Relaxed structures: P4/mbm YB4(100) on Fm-3m Au(100)

3 cells of YB4(100) on 10 of Au(100), with [011] along [010]; the film is strained by +1.1% and −2.2% in the plane and +0.2% along its normal. The learned potential PET-MAD placed the film on the substrate, for up to three pairs of terminations. DFT then relaxed up to 6 Å on each side of the interface, with the rest of the substrate held and the rest of the film rigid, and the same atoms of each slab alone.

The interface (60 Au, 96 B and 24 Y atoms), relaxed in r2SCAN+rVV10:
180
Lattice="-5.8147 5.8147 0 -8.722 -5.8147 0 0 0 40.32" pbc="T T F"
Au -7.266 -4.367 7.284
Au -10.173 -1.46 7.284
Au -7.266 -1.46 7.284
Au -4.358 -1.46 7.284
Au -10.173 1.448 7.284
Au -7.266 1.448 7.284
Au -4.358 1.448 7.284
Au -1.451 1.448 7.284
Au -7.266 4.355 7.284
Au -4.358 4.355 7.284
Au -8.721 -2.915 9.321
Au -5.814 -2.915 9.321
Au -11.628 -0.007 9.321
Au -8.721 -0.007 9.321
Au -5.814 -0.007 9.321
Au -2.906 -0.007 9.321
Au -8.721 2.9 9.321
Au -5.814 2.9 9.321
Au -2.906 2.9 9.321
Au -5.814 5.807 9.321
Au -10.169 -4.358 11.389
Au -7.262 -4.358 11.389
Au -13.076 -1.451 11.389
Au -10.169 -1.451 11.389
Au -7.262 -1.451 11.389
Au -4.354 -1.451 11.389
Au -10.169 1.457 11.389
Au -7.262 1.457 11.389
Au -4.354 1.457 11.389
Au -7.262 4.364 11.389
Au -5.829 2.859 13.311
Au -11.582 -2.916 13.441
Au -8.746 -2.826 13.398
Au -14.492 0.02 13.415
Au -8.742 0.049 13.366
Au -2.862 0.055 13.389
Au -5.751 -0.085 13.454
Au -5.811 -2.984 13.619
Au -8.826 2.93 13.561
Au -11.63 -0.003 13.674
Au -7.404 -1.247 15.446
Au -7.005 1.54 15.391
Au -4.472 3.955 15.382
Au -7.187 4.478 15.424
Au -7.743 -4.228 15.471
Au -4.127 -0.908 15.624
Au -9.798 0.985 15.71
Au -10.22 -1.816 15.768
Au -2.027 1.322 15.842
Au -5.639 -2.856 16.764
Au -4.626 1.564 16.812
Au -12.061 -0.106 17.016
Au -8.471 2.867 17.341
Au -8.328 -2.353 17.878
Au -7.089 0.198 17.858
Au -5.87 3.947 17.851
Au -8.97 -4.942 17.959
Au -11.406 -2.65 18.374
Au -3.826 -0.664 18.414
Au -10.301 1.239 18.598
B -8.452 -3.576 19.804
Y -5.984 -2.168 19.774
Y -5.048 1.701 19.79
Y -12.736 -0.295 19.852
B -7.431 0.279 19.906
B -6.444 4.147 19.879
B -11.454 -2.737 20.569
B -3.686 -0.781 20.576
B -10.475 1.121 20.695
B -9.865 -3.206 20.82
B -2.094 -1.271 20.795
B -8.875 0.661 20.847
B -8.973 -4.672 21.055
B -8.385 -2.376 21.077
B -7.992 -0.803 21.101
B -7.398 1.499 21.111
B -7.026 3.076 21.08
B -6.433 5.378 21.075
B -7.465 -3.846 21.333
B -6.478 0.019 21.399
B -5.52 3.905 21.399
B -4.875 -0.462 21.73
B -3.917 3.414 21.73
B -11.694 1.49 21.76
B -8.888 -3.475 22.34
Y -10.278 -1.009 22.421
B -7.895 0.397 22.376
Y -2.535 0.944 22.397
Y -9.315 2.889 22.41
B -6.946 4.291 22.351
Y -6.923 -1.952 23.37
B -4.545 -0.561 23.426
Y -13.711 0.002 23.374
B -11.349 1.387 23.441
Y -5.959 1.94 23.382
B -3.576 3.315 23.424
B -9.224 -3.374 24.038
B -7.293 4.387 24.044
B -8.261 0.504 24.055
B -10.829 -2.89 24.388
B -3.079 -0.95 24.393
B -9.865 0.989 24.392
B -4.577 -1.779 24.672
B -11.734 -1.418 24.666
B -11.361 0.159 24.673
B -3.984 0.521 24.665
B -3.607 2.096 24.669
B -10.766 2.46 24.67
B -5.48 -0.303 24.949
B -6.449 -4.178 24.962
B -4.509 3.575 24.95
B -8.044 -3.683 25.296
B -7.075 0.194 25.296
B -6.106 4.07 25.296
B -11.776 -2.64 25.921
B -4.023 -0.702 25.921
B -10.807 1.237 25.921
Y -9.397 -1.242 25.971
Y -1.644 0.697 25.971
Y -8.428 2.635 25.971
Y -6.004 -2.21 26.926
Y -12.788 -0.272 26.926
Y -5.035 1.667 26.926
B -8.386 -3.611 26.977
B -7.417 0.266 26.977
B -6.447 4.142 26.977
B -11.436 -2.711 27.603
B -3.683 -0.773 27.603
B -10.467 1.165 27.603
B -9.837 -3.2 27.952
B -2.084 -1.262 27.952
B -8.868 0.676 27.952
B -8.939 -4.688 28.224
B -8.342 -2.382 28.227
B -7.97 -0.812 28.224
B -7.373 1.494 28.227
B -7 3.065 28.224
B -6.404 5.371 28.227
B -7.444 -3.86 28.49
B -6.475 0.016 28.49
B -5.506 3.893 28.49
B -4.878 -0.457 28.863
B -11.662 1.481 28.863
B -3.909 3.419 28.863
B -8.893 -3.468 29.452
Y -10.326 -0.966 29.533
B -7.924 0.409 29.452
Y -2.573 0.973 29.533
Y -9.357 2.911 29.533
B -6.955 4.285 29.452
Y -6.86 -1.979 30.521
B -4.507 -0.574 30.541
Y -13.644 -0.041 30.521
B -11.291 1.365 30.541
Y -5.891 1.897 30.521
B -3.538 3.303 30.541
B -9.208 -3.366 31.144
B -8.239 0.51 31.144
B -7.27 4.387 31.144
B -10.812 -2.894 31.439
B -3.059 -0.956 31.439
B -9.843 0.983 31.439
B -4.555 -1.787 31.831
B -11.723 -1.427 31.831
B -11.339 0.152 31.831
B -3.97 0.512 31.831
B -3.586 2.09 31.831
B -10.754 2.45 31.831
B -6.411 -4.204 32.179
B -8.01 -3.745 32.216
B -5.442 -0.327 32.179
B -7.041 0.131 32.216
B -4.473 3.549 32.179
B -6.072 4.008 32.216
B -11.619 -2.682 33.012
Y -9.411 -1.192 32.998
B -3.866 -0.743 33.012
Y -1.658 0.746 32.998
B -10.65 1.195 33.012
Y -8.442 2.684 32.998

The strained slab of P4/mbm YB4(100) alone (96 B and 24 Y atoms), relaxed in r2SCAN+rVV10:
120
Lattice="-5.8147 5.8147 0 -8.722 -5.8147 0 0 0 26.88" pbc="T T F"
B -8.221 -3.637 6.845
Y -6.079 -2.1 6.842
Y -12.862 -0.161 6.842
B -7.252 0.24 6.845
Y -5.109 1.776 6.842
B -6.283 4.116 6.845
B -9.809 -3.215 7.686
B -11.405 -2.776 7.712
B -2.056 -1.276 7.686
B -3.652 -0.838 7.712
B -8.84 0.662 7.686
B -10.436 1.101 7.711
B -8.92 -4.672 8.034
B -8.328 -2.38 8.039
B -7.951 -0.795 8.033
B -7.359 1.496 8.038
B -6.981 3.081 8.033
B -6.39 5.372 8.039
B -7.433 -3.841 8.435
B -6.463 0.035 8.435
B -5.494 3.912 8.435
B -4.865 -0.455 8.752
B -11.649 1.484 8.752
B -3.896 3.422 8.752
B -8.868 -3.461 9.33
B -7.899 0.416 9.33
B -6.93 4.292 9.33
Y -10.256 -1.006 9.376
Y -2.503 0.932 9.376
Y -9.286 2.87 9.376
Y -6.926 -1.926 10.364
B -4.547 -0.54 10.436
Y -13.709 0.013 10.364
B -11.331 1.399 10.436
Y -5.956 1.951 10.364
B -3.578 3.337 10.436
B -9.241 -3.337 11.024
B -8.271 0.539 11.024
B -7.302 4.416 11.024
B -10.836 -2.871 11.396
B -3.083 -0.933 11.396
B -9.867 1.006 11.396
B -4.579 -1.762 11.66
B -11.74 -1.4 11.656
B -11.363 0.177 11.66
B -3.987 0.539 11.656
B -3.61 2.115 11.66
B -10.771 2.477 11.656
B -6.452 -4.16 11.95
B -5.483 -0.284 11.95
B -4.514 3.592 11.95
B -8.049 -3.664 12.286
B -7.08 0.213 12.286
B -6.111 4.09 12.286
B -11.781 -2.621 12.911
B -4.028 -0.682 12.911
B -10.812 1.256 12.911
Y -9.402 -1.223 12.961
Y -1.649 0.716 12.961
Y -8.433 2.654 12.961
Y -6.009 -2.191 13.917
Y -12.793 -0.253 13.917
Y -5.04 1.686 13.917
B -8.391 -3.592 13.968
B -7.422 0.285 13.968
B -6.453 4.161 13.968
B -11.441 -2.692 14.594
B -3.688 -0.754 14.594
B -10.472 1.184 14.594
B -9.842 -3.181 14.942
B -2.09 -1.243 14.942
B -8.873 0.695 14.942
B -8.944 -4.669 15.214
B -8.348 -2.363 15.218
B -7.975 -0.793 15.214
B -7.379 1.513 15.218
B -7.006 3.084 15.214
B -6.41 5.39 15.218
B -7.45 -3.841 15.481
B -6.481 0.035 15.481
B -5.512 3.912 15.481
B -4.883 -0.438 15.853
B -11.667 1.5 15.853
B -3.914 3.438 15.853
B -8.898 -3.449 16.442
B -7.929 0.428 16.442
B -6.96 4.304 16.442
Y -10.332 -0.946 16.523
Y -2.579 0.992 16.523
Y -9.362 2.93 16.523
Y -6.866 -1.96 17.511
B -4.513 -0.554 17.532
Y -13.65 -0.022 17.511
B -11.296 1.384 17.532
Y -5.897 1.916 17.511
B -3.544 3.322 17.532
B -9.213 -3.347 18.135
B -8.244 0.529 18.135
B -7.275 4.406 18.135
B -10.818 -2.875 18.43
B -3.065 -0.936 18.43
B -9.849 1.002 18.43
B -4.561 -1.768 18.821
B -11.728 -1.407 18.822
B -11.345 0.171 18.821
B -3.975 0.531 18.822
B -3.591 2.109 18.821
B -10.759 2.469 18.822
B -6.417 -4.185 19.17
B -8.016 -3.726 19.207
B -5.448 -0.308 19.17
B -7.047 0.15 19.207
B -4.479 3.568 19.17
B -6.078 4.027 19.207
B -11.624 -2.662 20.002
Y -9.417 -1.173 19.989
B -3.871 -0.724 20.002
Y -1.664 0.765 19.989
B -10.655 1.214 20.002
Y -8.448 2.703 19.989
